Relaxed structures from a DFT study of Zr on Al's site in Al7BN8 (Cm)

They can include metastable forms and reference structures, such as a clean host or a free molecule. Learned potentials proposed many of the starting structures, and made any amorphous part.

A periodic cell (Al104B15N120Zr, charge -1), relaxed in r2SCAN:
240
Lattice="9.7746 -9.1373 5.2844 -9.7746 -9.1373 -5.2844 4.8652 -9.1373 -10.5552" pbc="T T T"
Al -0.017 -13.718 -13.151
Al 0.057 -22.853 -13.141
Al 0.056 -19.788 -13.137
N -1.856 -19.739 -13.086
Al -4.855 -16.736 -13.099
Al 0.02 -16.715 -13.102
N -1.855 -17.053 -12.817
Al -2.318 -15.182 -12.378
N 0.811 -21.324 -12.291
N 0.643 -18.271 -12.277
N -4.205 -15.224 -12.293
N 0.831 -15.21 -12.276
B -2.444 -18.318 -12.191
N 2.978 -21.321 -10.68
N 2.973 -15.224 -10.675
N -1.932 -18.336 -10.6
Al -0.03 -18.283 -10.561
Al -4.874 -15.221 -10.578
N -1.763 -15.208 -10.567
Al -0.03 -12.172 -10.567
N -1.926 -12.132 -10.632
N 3.108 -24.353 -10.549
Al 0.113 -21.322 -10.537
N 3.123 -18.27 -10.541
Al 0.106 -15.217 -10.538
N 3.123 -12.177 -10.543
Al 2.486 -19.765 -9.655
Al 2.474 -16.781 -9.658
N -4.283 -16.725 -9.65
Al -2.398 -16.712 -9.678
Al -2.4 -13.723 -9.67
Al 2.478 -13.668 -9.655
Al 2.475 -10.69 -9.654
N 5.375 -25.901 -9.629
Al 2.485 -22.869 -9.644
N 5.509 -22.823 -9.633
N 0.606 -19.777 -9.64
N 5.482 -19.817 -9.634
N 0.592 -16.776 -9.648
N 5.485 -16.724 -9.64
N -4.283 -13.721 -9.648
N 0.6 -13.668 -9.642
N 5.486 -13.728 -9.64
N 0.601 -10.675 -9.643
N 5.495 -10.629 -9.64
Al 4.978 -22.839 -7.855
Al 0.065 -19.813 -7.864
Al 4.94 -19.767 -7.856
Al 9.819 -19.806 -7.855
Al 4.939 -16.754 -7.864
Al 0.055 -16.738 -7.872
Al 9.827 -16.739 -7.859
Al -4.819 -13.693 -7.872
Al 0.056 -13.71 -7.87
Al 4.942 -13.695 -7.863
Al -4.827 -10.668 -7.869
Al 4.946 -10.677 -7.856
Al 0.062 -10.64 -7.867
N 3.04 -22.968 -7.803
N 7.911 -19.847 -7.791
N 3.022 -19.665 -7.81
N 3.022 -16.873 -7.817
N -1.86 -16.62 -7.815
N 7.911 -16.608 -7.8
N -1.859 -13.827 -7.811
N 7.913 -13.846 -7.801
N 3.025 -13.576 -7.813
N -6.742 -10.807 -7.834
N 3.026 -10.781 -7.813
N -1.851 -10.52 -7.796
N 3.014 -7.487 -7.788
N 7.872 -22.507 -7.689
N 0.657 -21.321 -6.997
Al 2.5 -21.321 -6.992
N 5.67 -21.277 -6.999
B 7.326 -21.252 -6.967
N 10.407 -21.324 -6.998
N 0.806 -18.273 -7.027
B 2.44 -18.277 -7.014
N 5.527 -18.253 -6.993
N 10.579 -18.269 -7.014
Al 7.369 -18.24 -6.975
N -4.072 -15.226 -7.028
B -2.44 -15.227 -7.015
N 0.644 -15.225 -7.01
Al 2.485 -15.227 -7.005
N 5.696 -15.224 -7.021
B 7.334 -15.228 -7.007
N 10.417 -15.228 -6.995
B -7.319 -12.195 -7.019
N -4.234 -12.179 -7.006
Al -2.393 -12.177 -6.995
N 0.809 -12.175 -7.028
B 2.442 -12.173 -7.013
N 5.53 -12.191 -6.994
Al 7.374 -12.211 -6.976
N 5.67 -9.161 -6.991
N -4.052 -9.134 -7.043
B -2.432 -9.132 -7.013
N 0.646 -9.134 -6.992
Al 2.487 -9.141 -6.978
N 2.967 -18.277 -5.424
N 12.731 -18.276 -5.404
N -1.916 -15.228 -5.41
N 7.863 -15.226 -5.399
N -6.788 -12.213 -5.42
N 2.966 -12.171 -5.426
N -1.922 -9.13 -5.395
N 2.988 -6.091 -5.408
N 3.123 -21.322 -5.262
Al 5.001 -21.305 -5.254
Al 0.116 -18.274 -5.271
Al 4.868 -18.262 -5.28
Al 9.889 -18.265 -5.255
Al -0.019 -15.227 -5.295
N 3.125 -15.226 -5.284
Al 5.003 -15.225 -5.265
Al 9.764 -15.227 -5.275
Al -4.889 -12.19 -5.288
N -1.755 -12.182 -5.269
Al 0.118 -12.176 -5.273
Al 4.867 -12.189 -5.28
N -6.554 -9.255 -5.34
Al -4.699 -9.177 -5.287
Al -0.018 -9.13 -5.276
N 3.12 -9.14 -5.25
Al 0.111 -6.091 -5.256
N 8.012 -18.253 -5.248
N 8.009 -12.197 -5.247
Al 4.998 -9.149 -5.24
N 0.606 -19.817 -4.365
Al 2.487 -19.831 -4.386
N 5.482 -19.754 -4.355
Al -2.396 -16.783 -4.377
N 5.495 -16.766 -4.362
Al 7.373 -16.769 -4.361
N 0.603 -16.725 -4.38
Al 2.485 -16.724 -4.402
N 10.387 -16.721 -4.353
Al 12.273 -16.712 -4.363
N -4.275 -13.686 -4.367
Al -2.395 -13.672 -4.379
N 0.599 -13.726 -4.385
Al 2.479 -13.724 -4.415
N 5.495 -13.683 -4.362
Al 7.373 -13.685 -4.36
N 10.377 -13.73 -4.351
Al -7.26 -10.678 -4.377
N -4.252 -10.71 -4.356
Al -2.38 -10.698 -4.362
N 0.601 -10.633 -4.362
Al 2.484 -10.63 -4.362
N -4.337 -7.609 -4.367
Al -2.431 -7.578 -4.362
N 0.611 -7.635 -4.361
Al 2.493 -7.641 -4.37
N 0.611 -4.543 -4.362
Al 2.495 -4.541 -4.376
Al 7.366 -19.736 -4.349
N 5.475 -10.702 -4.345
Al 7.358 -10.728 -4.328
Zr -7.183 -7.553 -4.287
Al 0.069 -16.759 -2.599
Al 9.845 -16.756 -2.576
N 3.035 -16.653 -2.585
Al 4.949 -16.731 -2.583
N 3.029 -13.795 -2.61
Al 0.063 -13.683 -2.604
Al 4.946 -13.717 -2.585
Al 9.838 -13.693 -2.574
Al 0.075 -10.673 -2.577
Al 4.942 -10.653 -2.569
Al 0.065 -7.602 -2.585
Al 4.958 -7.624 -2.588
Al 0.073 -4.58 -2.583
N -1.848 -16.877 -2.533
N 7.928 -16.867 -2.517
N -1.85 -13.575 -2.536
N 7.921 -13.584 -2.514
N -1.839 -10.785 -2.522
N 7.92 -10.8 -2.501
N 3.028 -10.537 -2.514
N 3.04 -7.74 -2.527
N -1.852 -7.488 -2.53
N -1.835 -4.689 -2.522
N 3.037 -4.452 -2.531
Al 2.51 -18.293 -1.751
N 0.795 -15.218 -1.781
B 2.455 -15.177 -1.808
N 0.665 -18.268 -1.72
Al -2.384 -15.225 -1.719
N 5.537 -15.225 -1.707
Al 7.374 -15.226 -1.694
N 10.586 -15.223 -1.726
B 12.221 -15.225 -1.71
B -2.426 -12.183 -1.721
N 0.66 -12.186 -1.72
Al 2.502 -12.2 -1.689
N 5.702 -12.183 -1.732
B 7.336 -12.182 -1.706
Al -2.389 -9.135 -1.709
N 0.821 -9.134 -1.741
B 2.452 -9.142 -1.72
N 5.54 -9.136 -1.719
Al 7.38 -9.135 -1.711
B -2.43 -6.079 -1.716
N 0.66 -6.092 -1.72
Al 2.501 -6.097 -1.71
Al -2.397 -3.047 -1.713
N 0.825 -3.045 -1.744
N 2.987 -15.111 -0.375
N 7.872 -12.181 -0.115
N 2.979 -9.14 -0.125
Al 0.113 -15.19 -0.007
Al 4.853 -15.18 0.028
N 8.006 -15.23 0.036
Al 0.023 -12.189 0.007
N 3.135 -12.197 0.043
Al 5.005 -12.173 0.027
Al 9.767 -12.182 0.002
Al 0.134 -9.137 0.018
Al 4.877 -9.136 -0.001
N 8.016 -9.135 0.017
Al 0.002 -6.09 -0.002
N 3.138 -6.1 0.016
Al 5.014 -6.094 0.015
Al 0.134 -3.044 0.014
N 5.516 -13.697 0.927
Al 7.379 -13.728 0.924
Al 2.501 -10.7 0.925
N 5.502 -10.624 0.92
Al 7.379 -10.626 0.911
Al 2.499 -7.588 0.91
N 5.498 -7.638 0.917
Al 2.501 -4.614 0.909
Al 2.574 -13.75 0.993
Al 9.845 -10.647 2.699
N 7.929 -10.533 2.756
B 7.338 -9.136 3.555
Al 9.754 -9.148 5.271

A periodic cell (Al104B15N120Zr, charge -3), relaxed in r2SCAN:
240
Lattice="9.7746 -9.1373 5.2844 -9.7746 -9.1373 -5.2844 4.8652 -9.1373 -10.5552" pbc="T T T"
Al -0.022 -13.727 -13.159
Al 0.054 -19.772 -13.135
N -1.862 -19.734 -13.094
Al -4.858 -16.74 -13.116
Al 0.008 -16.706 -13.113
N -1.868 -17.064 -12.841
Al -2.321 -15.186 -12.403
N 0.78 -21.28 -12.273
N 0.638 -18.249 -12.277
N -4.21 -15.225 -12.313
N 0.837 -15.212 -12.281
B -2.442 -18.335 -12.213
N 2.988 -15.226 -10.674
N -1.928 -12.13 -10.657
N 3.105 -24.353 -10.619
N 2.976 -21.272 -10.628
N -1.934 -18.342 -10.627
Al -0.031 -18.274 -10.561
Al -4.877 -15.223 -10.597
N -1.761 -15.21 -10.599
Al -0.031 -12.183 -10.567
Al 0.111 -21.308 -10.53
N 3.124 -18.253 -10.534
Al 0.109 -15.219 -10.544
N 3.125 -12.197 -10.535
Al 2.493 -22.871 -9.692
N -4.29 -16.731 -9.678
Al -2.402 -16.72 -9.715
N -4.291 -13.718 -9.676
Al -2.405 -13.72 -9.706
N 5.377 -25.901 -9.641
N 5.509 -22.823 -9.647
N 0.598 -19.76 -9.629
N 5.492 -19.811 -9.643
Al 2.481 -19.741 -9.636
N 0.599 -16.769 -9.648
Al 2.478 -16.77 -9.649
N 5.504 -16.724 -9.641
N 0.607 -13.677 -9.643
Al 2.483 -13.682 -9.647
N 5.505 -13.731 -9.641
N 0.592 -10.695 -9.631
Al 2.469 -10.716 -9.634
N 5.503 -10.636 -9.648
Al 4.973 -22.839 -7.874
Al 0.06 -19.8 -7.856
Al 4.945 -19.761 -7.867
Al 9.817 -19.823 -7.854
Al 4.951 -16.751 -7.866
Al 0.048 -16.729 -7.869
N -1.863 -16.646 -7.889
N -1.861 -13.803 -7.885
Al -4.82 -13.692 -7.893
Al 0.051 -13.722 -7.867
Al 4.953 -13.701 -7.865
Al -4.823 -10.674 -7.868
Al 0.058 -10.655 -7.857
Al 4.95 -10.687 -7.866
N 3.038 -22.971 -7.824
N 7.906 -19.852 -7.804
N 3.026 -19.651 -7.8
N 3.032 -16.866 -7.811
N 7.932 -16.609 -7.799
N 7.934 -13.845 -7.799
N 3.035 -13.586 -7.808
N -6.739 -10.805 -7.838
N 3.029 -10.798 -7.802
N -1.853 -10.531 -7.787
N 3.011 -7.484 -7.807
N 7.865 -22.503 -7.707
N -4.1 -15.228 -7.082
B -2.44 -15.228 -7.09
N 0.658 -21.318 -7.004
Al 2.501 -21.32 -7.007
N 5.664 -21.276 -7.014
N 10.404 -21.346 -6.997
B 7.327 -21.248 -6.988
N 0.809 -18.268 -7.023
B 2.446 -18.274 -7.005
N 5.538 -18.253 -6.996
N 10.551 -18.314 -6.996
Al 7.384 -18.239 -6.979
N 0.634 -15.227 -6.986
Al 2.471 -15.228 -6.989
N 5.709 -15.226 -7.021
B 7.358 -15.228 -7.014
N 10.454 -15.229 -7.011
B -7.313 -12.195 -7.024
N -4.232 -12.186 -7.012
Al -2.387 -12.21 -6.977
N 0.812 -12.183 -7.023
B 2.447 -12.179 -7.003
N 5.541 -12.195 -6.997
Al 7.388 -12.214 -6.978
N 5.66 -9.168 -7.005
N -4.045 -9.138 -7.046
B -2.427 -9.148 -7.01
N 0.648 -9.138 -6.998
Al 2.488 -9.143 -6.993
N -1.955 -15.23 -5.641
N 2.981 -18.276 -5.423
N 7.885 -15.228 -5.405
N -6.771 -12.216 -5.427
N 2.98 -12.174 -5.426
N -1.922 -9.143 -5.398
N 2.984 -6.091 -5.422
N 3.118 -21.319 -5.274
Al 4.996 -21.301 -5.27
Al 0.102 -18.264 -5.266
Al 4.878 -18.261 -5.281
N 12.73 -18.327 -5.35
N 3.137 -15.227 -5.277
Al 5.01 -15.226 -5.266
Al 9.798 -15.227 -5.303
Al -4.858 -12.208 -5.28
Al 0.104 -12.187 -5.267
Al 4.877 -12.193 -5.281
N -6.551 -9.25 -5.349
Al -4.693 -9.181 -5.29
Al 4.992 -9.156 -5.256
Al -0.02 -9.139 -5.281
N 3.115 -9.145 -5.262
Al 0.11 -6.091 -5.266
N 8.01 -18.262 -5.243
Al 9.89 -18.281 -5.25
Al -0.093 -15.228 -5.24
N -1.762 -12.234 -5.245
N 8.007 -12.192 -5.24
N 0.606 -19.818 -4.371
Al 2.484 -19.826 -4.39
N 5.484 -19.759 -4.358
N 5.511 -16.766 -4.365
Al 7.39 -16.768 -4.366
N 0.62 -16.742 -4.385
Al 2.481 -16.722 -4.396
N 10.392 -16.726 -4.364
Al 12.282 -16.712 -4.41
N -4.253 -13.695 -4.367
N 0.615 -13.712 -4.39
Al 2.474 -13.727 -4.41
N 5.511 -13.686 -4.365
Al 7.389 -13.69 -4.364
N 10.383 -13.727 -4.362
Al -7.251 -10.681 -4.391
N -4.25 -10.708 -4.354
Al -2.373 -10.734 -4.35
N 0.602 -10.635 -4.366
Al 2.481 -10.637 -4.367
N -4.327 -7.608 -4.374
Al -2.423 -7.586 -4.365
N 0.608 -7.636 -4.371
Al 2.491 -7.644 -4.383
N 0.608 -4.544 -4.372
Al 2.493 -4.539 -4.388
Al 7.368 -19.747 -4.346
Al -2.325 -16.632 -4.288
Al -2.325 -13.827 -4.291
N 5.476 -10.7 -4.346
Al 7.359 -10.72 -4.325
Zr -7.187 -7.55 -4.311
Al 9.855 -16.759 -2.588
Al -0.019 -16.712 -2.624
N 3.056 -16.656 -2.585
Al 4.959 -16.734 -2.587
N 3.048 -13.791 -2.613
Al -4.763 -13.71 -2.586
Al -0.025 -13.733 -2.627
Al 4.955 -13.716 -2.589
Al 9.848 -13.692 -2.586
Al 0.069 -10.678 -2.577
Al 4.944 -10.65 -2.568
Al 0.073 -7.604 -2.589
Al 4.956 -7.628 -2.61
Al 0.081 -4.58 -2.587
N 7.939 -16.869 -2.522
N 7.933 -13.584 -2.518
N 7.918 -10.79 -2.494
N -1.836 -10.706 -2.518
N 3.03 -10.538 -2.52
N 3.04 -7.741 -2.546
N -1.845 -7.469 -2.531
N -1.828 -4.709 -2.524
N 3.037 -4.45 -2.548
N -1.9 -13.355 -2.42
Al -2.304 -15.226 -1.915
Al 2.495 -18.284 -1.761
N 0.835 -15.22 -1.767
B 2.457 -15.173 -1.804
N 0.655 -18.254 -1.735
N 5.554 -15.226 -1.715
Al 7.388 -15.227 -1.703
N 10.587 -15.224 -1.735
B 12.224 -15.227 -1.729
N 0.649 -12.204 -1.736
Al 2.486 -12.209 -1.702
N 5.709 -12.182 -1.736
B 7.342 -12.168 -1.704
B -2.427 -12.125 -1.694
Al -2.39 -9.102 -1.706
N 0.829 -9.133 -1.743
B 2.459 -9.143 -1.726
N 5.541 -9.131 -1.726
Al 7.385 -9.105 -1.693
B -2.417 -6.081 -1.729
N 0.673 -6.094 -1.724
Al 2.518 -6.097 -1.715
Al -2.397 -3.082 -1.709
N 0.833 -3.047 -1.745
N 3.012 -15.1 -0.373
N 7.873 -12.171 -0.12
N 2.997 -9.135 -0.135
Al 0.1 -15.19 -0.03
Al 4.869 -15.179 0.018
N 8.006 -15.231 0.033
Al 0.016 -12.184 -0.007
N 3.139 -12.192 0.03
Al 5.011 -12.168 0.021
Al 9.766 -12.175 -0.003
Al 0.138 -9.132 0.014
Al 4.908 -9.12 0.005
N 8.009 -9.086 0.041
Al 0.017 -6.091 -0.003
N 3.16 -6.101 0.006
Al 5.06 -6.096 0.001
Al 0.138 -3.05 0.011
N 5.523 -13.696 0.921
Al 7.386 -13.721 0.921
Al 2.509 -10.692 0.908
N 5.505 -10.626 0.922
Al 7.387 -10.594 0.922
Al 2.528 -7.585 0.908
N 5.522 -7.632 0.918
Al 2.53 -4.617 0.908
Al 2.569 -13.737 0.975
Al 9.84 -10.644 2.697
Al 5.008 -7.608 2.696
N 7.933 -10.614 2.759
N 7.879 -7.962 2.868
B 7.338 -9.196 3.583
Al 9.749 -9.154 5.257

A periodic cell (Al104B15N120Zr, charge -2, atomic moments summing to 0.5 μB), relaxed in r2SCAN:
240
Lattice="9.7746 -9.1373 5.2844 -9.7746 -9.1373 -5.2844 4.8652 -9.1373 -10.5552" pbc="T T T"
Al -0.055 -13.762 -13.167
Al 0.053 -22.861 -13.135
N -1.862 -19.751 -13.084
Al 0.047 -19.785 -13.134
Al -4.833 -16.729 -13.115
Al 0.015 -16.691 -13.094
N -1.841 -17.071 -12.785
Al -2.357 -15.18 -12.418
N 0.802 -21.328 -12.291
N 0.642 -18.271 -12.273
N -4.244 -15.219 -12.258
N 0.857 -15.213 -12.26
B -2.447 -18.323 -12.185
N 2.961 -21.32 -10.685
N 2.982 -15.234 -10.663
N -1.938 -18.349 -10.584
Al -0.04 -18.284 -10.561
Al -4.892 -15.228 -10.559
N -1.774 -15.212 -10.579
Al -0.039 -12.186 -10.569
N -1.935 -12.136 -10.615
N 3.11 -24.363 -10.544
Al 0.112 -21.329 -10.533
Al 4.87 -21.325 -10.545
N 3.118 -18.276 -10.538
Al 0.094 -15.223 -10.542
Al 4.869 -15.238 -10.549
N 3.115 -12.191 -10.543
Al 2.477 -19.769 -9.654
Al 2.468 -16.787 -9.655
Al -2.403 -16.715 -9.684
Al -2.409 -13.735 -9.67
Al 2.474 -13.68 -9.652
Al 2.476 -10.703 -9.651
N 5.373 -25.928 -9.625
Al 2.493 -22.877 -9.644
N 5.46 -22.806 -9.628
N 0.599 -19.78 -9.637
N 5.473 -19.818 -9.628
N 0.587 -16.779 -9.644
N -4.289 -16.734 -9.639
N 5.486 -16.734 -9.631
N -4.293 -13.726 -9.633
N 0.596 -13.678 -9.637
N 5.484 -13.741 -9.633
N 0.6 -10.691 -9.64
N 5.482 -10.652 -9.635
Al 0.059 -19.819 -7.861
Al 4.935 -16.761 -7.857
Al 0.048 -16.744 -7.87
Al -4.823 -13.7 -7.86
Al 0.051 -13.721 -7.867
Al 4.94 -13.701 -7.857
Al -4.836 -10.675 -7.859
Al 0.064 -10.652 -7.863
Al 4.948 -10.681 -7.85
N 3.026 -22.977 -7.796
Al 4.965 -22.847 -7.845
Al 4.931 -19.772 -7.85
N 7.901 -19.843 -7.784
Al 9.81 -19.827 -7.849
N 3.012 -19.668 -7.807
N 3.017 -16.88 -7.813
Al 9.826 -16.752 -7.849
N -1.867 -16.625 -7.811
N 7.909 -16.612 -7.791
N 7.909 -13.856 -7.793
N -1.865 -13.84 -7.804
N 3.023 -13.584 -7.811
N -6.749 -10.825 -7.84
N 3.025 -10.793 -7.804
N -1.85 -10.53 -7.787
N 3.013 -7.491 -7.777
N 7.85 -22.482 -7.672
N 10.395 -21.351 -7
N 0.654 -21.326 -6.995
Al 2.497 -21.33 -6.989
N 5.651 -21.275 -6.987
B 7.312 -21.255 -6.959
N 0.798 -18.278 -7.023
B 2.435 -18.285 -7.009
N 5.522 -18.258 -6.984
N 10.573 -18.286 -7.01
Al 7.365 -18.243 -6.964
N -4.077 -15.237 -7.017
B -2.444 -15.237 -7.006
N 0.64 -15.234 -7.005
Al 2.481 -15.233 -6.999
N 5.691 -15.232 -7.013
B 7.333 -15.234 -7.001
N 10.415 -15.238 -6.99
B -7.323 -12.205 -7.014
N -4.24 -12.186 -6.995
Al -2.398 -12.188 -6.991
N 0.806 -12.188 -7.022
B 2.442 -12.18 -7.006
N 5.528 -12.2 -6.986
Al 7.372 -12.216 -6.969
N 5.666 -9.167 -6.982
N -4.049 -9.147 -7.036
B -2.432 -9.145 -7.004
N 0.652 -9.146 -6.988
Al 2.494 -9.145 -6.973
N 2.962 -18.285 -5.42
N 12.732 -18.296 -5.404
N -1.919 -15.241 -5.399
N 7.865 -15.237 -5.39
N -6.795 -12.234 -5.414
N 2.965 -12.182 -5.421
N -6.575 -9.303 -5.362
N -1.914 -9.144 -5.39
N 2.971 -6.099 -5.39
N 3.115 -21.331 -5.259
Al 0.111 -18.283 -5.263
Al 4.864 -18.269 -5.27
Al -0.021 -15.236 -5.288
N 3.122 -15.236 -5.281
Al 5 -15.234 -5.256
Al 9.768 -15.239 -5.267
Al -4.899 -12.198 -5.277
N -1.757 -12.192 -5.266
Al 0.116 -12.186 -5.266
Al 4.866 -12.197 -5.272
Al -4.731 -9.195 -5.287
Al -0.016 -9.142 -5.273
Al 4.993 -21.312 -5.244
N 8.01 -18.262 -5.237
Al 9.891 -18.278 -5.249
N 8.007 -12.208 -5.238
N 3.118 -9.151 -5.241
Al 4.996 -9.155 -5.236
N -1.767 -6.106 -5.243
Al 0.111 -6.104 -5.249
N 0.601 -19.828 -4.364
Al 2.48 -19.841 -4.381
Al -2.4 -16.8 -4.368
N 5.493 -16.774 -4.353
Al 7.371 -16.778 -4.351
N 0.596 -16.733 -4.372
Al 2.48 -16.731 -4.394
Al 12.293 -16.727 -4.359
N -4.28 -13.698 -4.361
Al -2.4 -13.679 -4.374
N 0.592 -13.737 -4.376
Al 2.473 -13.734 -4.411
N 5.495 -13.692 -4.355
Al 7.372 -13.695 -4.353
Al -7.274 -10.679 -4.382
N -4.254 -10.72 -4.351
Al -2.386 -10.707 -4.361
N 0.602 -10.644 -4.355
Al 2.484 -10.642 -4.353
Al 2.491 -7.653 -4.362
N -4.336 -7.633 -4.371
Al -2.439 -7.594 -4.361
N 0.611 -7.649 -4.355
N 0.606 -4.553 -4.358
Al 2.488 -4.548 -4.368
N 5.476 -19.761 -4.346
Al 7.361 -19.744 -4.337
N 10.395 -16.734 -4.35
N 10.379 -13.738 -4.349
N 5.47 -10.711 -4.334
Al 7.354 -10.738 -4.32
Zr -7.075 -7.512 -4.252
Al 0.073 -16.769 -2.583
Al 9.849 -16.769 -2.573
N 3.039 -16.669 -2.586
Al 4.948 -16.741 -2.569
N 3.03 -13.793 -2.615
Al 0.064 -13.695 -2.588
Al 4.945 -13.729 -2.574
Al 9.842 -13.702 -2.571
Al 0.072 -10.681 -2.572
Al 4.938 -10.668 -2.558
Al 0.063 -7.612 -2.58
Al 4.956 -7.636 -2.579
Al 0.076 -4.591 -2.576
N -1.85 -16.894 -2.526
N 7.933 -16.879 -2.513
N -1.854 -13.588 -2.533
N 7.925 -13.593 -2.509
N -1.842 -10.794 -2.52
N 7.916 -10.808 -2.493
N 3.025 -10.547 -2.503
N 3.038 -7.751 -2.519
N -1.848 -7.502 -2.529
N -1.822 -4.703 -2.515
N 3.034 -4.465 -2.525
N 0.797 -15.226 -1.765
B 2.463 -15.178 -1.797
N 0.656 -18.287 -1.723
Al 2.499 -18.306 -1.743
Al -2.382 -15.239 -1.707
N 5.547 -15.234 -1.702
Al 7.378 -15.237 -1.689
N 10.58 -15.234 -1.721
B 12.218 -15.238 -1.706
B -2.434 -12.191 -1.719
N 0.655 -12.191 -1.713
Al 2.498 -12.215 -1.673
N 5.7 -12.195 -1.721
B 7.337 -12.192 -1.697
B 2.451 -9.155 -1.71
Al -2.394 -9.142 -1.708
N 0.818 -9.143 -1.735
N 5.535 -9.148 -1.712
Al 7.375 -9.142 -1.706
B -2.426 -6.086 -1.707
N 0.662 -6.105 -1.712
Al 2.501 -6.108 -1.702
Al -2.41 -3.071 -1.713
N 0.822 -3.056 -1.739
N 3.02 -15.095 -0.397
N 7.878 -12.19 -0.113
N 2.975 -9.154 -0.117
Al 0.136 -15.218 0.031
Al 4.857 -15.173 0.047
Al 4.99 -12.192 0.038
Al 9.767 -12.192 0.004
Al 4.872 -9.151 0.006
Al 0.129 -9.142 0.023
N 8.011 -9.148 0.021
N 3.134 -6.115 0.025
Al 5.01 -6.107 0.024
Al 0.127 -3.058 0.018
Al -0.003 -0.014 -0.002
N 3.119 -12.221 0.062
N 5.543 -13.696 0.931
Al 7.389 -13.737 0.933
Al 2.492 -10.72 0.935
N 5.494 -10.638 0.926
Al 7.372 -10.642 0.915
N 5.493 -7.652 0.926
Al 2.498 -7.603 0.919
Al 2.499 -4.624 0.915
Al 2.525 -13.803 1.024
Al 9.837 -10.66 2.701
N 7.922 -10.554 2.757
B 7.336 -9.153 3.565
